Relaxed structures from a DFT study of interstitial Cl in amorphous Ga-Zn oxide (Ga:Zn = 2:1)

They can include metastable forms and reference structures, such as a clean host or a free molecule. Learned potentials proposed many of the starting structures, and made any amorphous part.

A periodic cell (ClGa48O96Zn24, charge -1), relaxed in r2SCAN:
169
Lattice="12.9038 0 0 0 12.9038 0 0 0 12.9038" pbc="T T T"
O 10.951 2.666 0.099
O 6.687 6.239 0.095
O 9.04 0.202 0.205
Ga 5.621 2.695 0.152
Zn 2.525 4.651 0.218
Ga 9.185 3.267 0.309
O 9.447 5.1 0.302
Ga 12.22 10.907 0.348
O 5.819 0.716 0.399
O 0.883 3.599 0.525
Ga 4.769 9.297 0.515
O 4.31 11.05 0.582
O 3.783 3.042 0.749
O 9.018 10.344 1.024
O 1.782 0.718 1.054
O 11.534 12.526 1.14
O 11.966 6.049 1.345
O 6.387 8.902 1.367
O 11.633 9.466 1.357
Ga 9.734 11.958 1.48
Ga 1.891 7.639 1.598
O 3.658 8.308 1.645
Ga 5.214 12.268 1.6
Ga 7 7.128 1.72
O 8.822 7.253 1.692
O 2.029 5.816 1.822
O 5.995 3.184 1.947
Ga 10.185 6.04 1.908
Zn 12.846 0.896 2.014
O 8.977 2.6 2.004
Zn 0.298 4.606 2.113
Ga 7.654 10.004 2.113
O 6.771 11.656 2.386
Ga 4.204 3.297 2.526
Ga 2.496 0.545 2.755
O 12.502 2.646 2.894
O 1.004 8.542 2.941
Ga 7.495 2.923 2.998
Zn 10.584 2.897 3.012
Ga 12.128 9.057 3.04
O 4.03 12.465 3.017
O 5.926 6.87 3.156
O 10.313 4.853 3.293
Ga 4.536 8.054 3.309
O 9.309 11.986 3.26
O 0.897 12.842 3.431
O 3.09 2.175 3.487
O 10.944 7.716 3.628
O 4.162 4.651 3.684
O 8.036 9.306 3.809
Ga 7.66 12.578 3.795
O 7.013 1.365 3.9
Zn 2.475 5.565 3.887
O 7.608 4.439 3.986
O 5.038 9.69 4.025
O 0.651 4.817 4.081
O 11.961 10.559 4.147
O 3.136 7.4 4.303
Zn 5.864 5.253 4.38
Zn 3.779 11.175 4.549
Ga 0.182 3.083 4.631
Ga 9.43 8.198 4.596
Cl 10.216 1.515 4.714
Zn 12.214 6.317 4.696
Ga 9.253 5.079 4.848
Ga 1.764 8.717 4.83
O 1.894 10.611 4.753
Zn 10.215 11.06 4.764
Ga 0.391 11.714 4.786
Ga 6.627 9.875 4.948
O 8.452 6.749 5.048
O 7.118 11.615 5.287
O 1.297 1.804 5.429
Ga 3.025 2.382 5.396
O 0.572 7.485 5.434
Zn 6.204 1.806 5.575
O 10.894 5.614 5.846
O 4.33 1.263 5.92
O 9.847 9.354 5.972
O 5.231 6.154 6.098
O 6.218 3.583 6.228
O 2.984 4.029 6.2
O 9.586 12.051 6.243
O 12.29 3.094 6.296
O 9.189 3.802 6.296
Zn 7.016 6.904 6.313
O 12.558 12.576 6.289
Zn 3.661 7.171 6.399
O 6.587 8.795 6.417
O 2.802 8.872 6.48
O 4.367 11.369 6.459
Ga 10.933 4.139 6.939
Ga 0.232 1.403 6.988
Ga 7.933 12.247 7.046
O 6.675 0.691 7.119
Zn 4.788 4.479 7.084
Ga 4.906 0.071 7.226
Ga 7.662 3.915 7.266
Zn 0.668 7.429 7.403
Ga 10.852 12.612 7.422
O 12.567 9.072 7.46
Ga 10.803 9.426 7.524
Ga 3.307 10.254 7.504
O 2.339 6.481 7.617
Ga 2.298 4.708 7.818
O 7.541 5.711 7.752
O 11.508 1.299 8.062
Ga 6.322 9.37 8.107
O 7.007 11.064 8.224
O 1.466 1.255 8.36
O 11.221 11.093 8.449
O 9.009 0.083 8.508
O 2.062 11.147 8.468
O 0.816 4.122 8.629
Zn 0.332 10.456 8.603
O 4.569 9.378 8.697
O 3.847 4.158 8.758
O 10.871 4.3 8.78
O 4.407 0.155 8.943
O 7.74 3.118 8.888
O 12.535 6.739 9.022
O 10.206 8.573 9.127
O 7.251 8.206 9.247
Zn 2.49 12.812 9.327
Ga 8.275 1.462 9.414
Ga 7.16 6.296 9.41
Ga 12.422 5.007 9.555
Zn 1.454 2.58 9.707
Ga 11.311 1.637 9.84
Zn 9.251 4.074 9.858
Ga 11.784 8.066 10.021
Ga 7.154 11.551 10.041
O 5.612 5.847 10.188
Ga 8.713 8.875 10.219
O 0.226 9.305 10.242
Zn 10.544 11.394 10.324
O 8.705 10.685 10.42
O 9.646 2.23 10.463
O 8.516 5.698 10.525
Ga 4.51 9.703 10.529
O 7.151 0.459 10.61
Zn 4.765 1.001 10.59
O 12.583 2.685 10.615
Ga 4.084 4.133 10.588
O 11.461 0.109 10.815
O 5.76 10.913 10.954
O 2.484 3.256 11.132
O 5.22 2.763 11.234
O 2.893 10.069 11.223
O 2.973 0.366 11.278
O 12.464 5.196 11.445
O 11.229 7.655 11.735
Ga 1.294 9.34 11.699
Ga 5.244 6.545 11.825
O 4.894 8.352 11.831
O 8.612 8.149 11.886
O 11.045 10.525 11.938
O 3.824 5.423 11.971
Ga 12.43 3.508 12.237
Ga 8.468 6.358 12.253
Ga 7.492 0.801 12.434
Zn 10.818 0.782 12.443
Zn 2.713 11.763 12.442
O 7.578 2.665 12.514
Zn 2.427 1.893 12.551
Ga 12.465 6.68 12.597
O 1.133 7.758 12.762
Zn 10.12 9.057 12.869
O 1.072 10.757 12.897

A periodic cell (ClGa48O96Zn24, charge -1), relaxed in HSE06:
169
Lattice="12.9038 0 0 0 12.9038 0 0 0 12.9038" pbc="T T T"
O 10.938 2.672 0.084
O 6.684 6.25 0.086
O 9.033 0.2 0.219
Ga 5.617 2.679 0.16
Zn 2.523 4.644 0.222
Ga 9.174 3.255 0.31
O 9.422 5.086 0.286
Ga 12.226 10.916 0.344
O 5.821 0.705 0.404
O 0.858 3.622 0.523
Ga 4.779 9.292 0.513
O 4.33 11.043 0.571
O 3.781 3.037 0.756
O 9.022 10.345 1.035
O 1.767 0.745 1.083
O 11.534 12.526 1.139
O 11.939 6.041 1.328
O 6.395 8.908 1.366
O 11.641 9.493 1.367
Ga 9.739 11.954 1.481
Ga 1.891 7.655 1.597
O 3.656 8.324 1.644
Ga 5.217 12.258 1.603
Ga 7.002 7.135 1.709
O 8.82 7.234 1.692
O 2.02 5.834 1.81
O 5.988 3.171 1.949
Ga 10.158 6 1.874
Zn 12.849 0.892 2.036
O 8.965 2.612 2.008
Zn 0.282 4.617 2.111
Ga 7.657 10.008 2.119
O 6.772 11.655 2.39
Ga 4.204 3.285 2.529
Ga 2.5 0.547 2.764
O 12.473 2.636 2.92
O 1.001 8.544 2.943
Ga 7.485 2.921 3.005
Zn 10.56 2.89 3.042
Ga 12.132 9.078 3.045
O 4.022 12.45 3.003
O 5.917 6.875 3.129
O 10.286 4.853 3.283
Ga 4.538 8.064 3.303
O 9.308 11.995 3.256
O 3.113 2.161 3.503
O 0.91 12.85 3.454
O 4.148 4.648 3.668
O 10.962 7.75 3.656
O 8.044 9.309 3.81
Ga 7.662 12.581 3.795
O 7.002 1.361 3.895
Zn 2.47 5.582 3.853
O 7.591 4.435 3.994
O 5.053 9.686 4.029
O 0.648 4.818 4.069
O 11.965 10.575 4.151
O 3.141 7.409 4.292
Zn 5.846 5.268 4.358
Ga 0.179 3.096 4.635
Ga 9.438 8.203 4.605
Zn 3.782 11.164 4.551
Cl 10.137 1.528 4.745
Zn 12.213 6.346 4.694
Ga 9.243 5.089 4.841
Ga 1.772 8.716 4.834
O 1.893 10.606 4.756
Zn 10.215 11.072 4.766
Ga 0.397 11.714 4.793
Ga 6.64 9.874 4.949
O 8.455 6.758 5.049
O 7.136 11.609 5.284
O 1.296 1.833 5.44
Ga 3.028 2.384 5.408
O 0.597 7.476 5.441
Zn 6.201 1.796 5.579
O 10.898 5.61 5.825
O 4.325 1.26 5.928
O 9.854 9.357 5.978
O 5.238 6.152 6.085
O 2.994 4.021 6.224
O 12.267 3.084 6.286
O 6.219 3.561 6.251
O 9.184 3.833 6.297
Zn 7.02 6.907 6.318
O 9.593 12.05 6.256
O 12.562 12.586 6.287
Zn 3.663 7.166 6.394
O 6.595 8.8 6.42
O 2.824 8.878 6.47
O 4.366 11.373 6.464
Ga 10.928 4.15 6.927
Ga 0.227 1.408 6.986
O 6.673 0.672 7.112
Zn 4.794 4.476 7.083
Ga 7.94 12.244 7.051
Ga 4.907 0.071 7.225
Ga 7.66 3.915 7.267
Zn 0.678 7.428 7.408
Ga 10.859 12.611 7.426
O 12.568 9.072 7.458
Ga 10.811 9.43 7.525
Ga 3.32 10.248 7.505
O 2.355 6.485 7.629
Ga 2.314 4.717 7.834
O 7.524 5.706 7.756
O 11.511 1.293 8.069
Ga 6.335 9.372 8.107
O 7.022 11.059 8.229
O 1.449 1.261 8.365
O 11.23 11.094 8.447
O 9.008 0.084 8.51
O 2.075 11.134 8.469
O 0.825 4.141 8.634
Zn 0.342 10.444 8.603
O 4.584 9.373 8.694
O 3.853 4.17 8.775
O 10.877 4.32 8.765
O 4.399 0.178 8.933
O 7.755 3.106 8.877
O 12.535 6.744 9.022
O 10.214 8.58 9.126
O 7.266 8.208 9.241
Zn 2.489 12.816 9.302
Ga 8.282 1.457 9.422
Ga 7.161 6.303 9.408
Ga 12.421 5.016 9.548
Zn 1.432 2.594 9.708
Ga 11.309 1.632 9.843
Zn 9.256 4.075 9.834
Ga 11.787 8.068 10.017
Ga 7.165 11.544 10.043
O 5.616 5.868 10.185
Ga 8.722 8.872 10.217
O 0.232 9.298 10.24
Zn 10.549 11.392 10.324
O 8.709 10.677 10.423
O 9.649 2.234 10.455
O 8.51 5.693 10.517
Ga 4.519 9.681 10.524
O 7.169 0.446 10.617
Zn 4.748 0.998 10.591
O 12.57 2.688 10.616
Ga 4.071 4.116 10.599
O 11.45 0.114 10.821
O 5.763 10.898 10.932
O 2.482 3.237 11.139
O 5.213 2.755 11.246
O 2.902 10.031 11.22
O 2.968 0.352 11.279
O 12.455 5.2 11.436
O 11.246 7.665 11.73
Ga 1.293 9.329 11.694
Ga 5.239 6.538 11.818
O 4.901 8.345 11.836
O 8.632 8.137 11.877
O 11.054 10.529 11.94
O 3.826 5.414 11.967
Ga 12.416 3.517 12.232
Ga 8.454 6.353 12.238
Ga 7.489 0.791 12.439
Zn 2.737 11.723 12.409
Zn 10.809 0.781 12.451
O 7.57 2.65 12.522
Zn 2.432 1.871 12.556
Ga 12.463 6.678 12.593
O 1.126 7.759 12.765
Zn 10.128 9.066 12.869
O 1.071 10.756 12.873
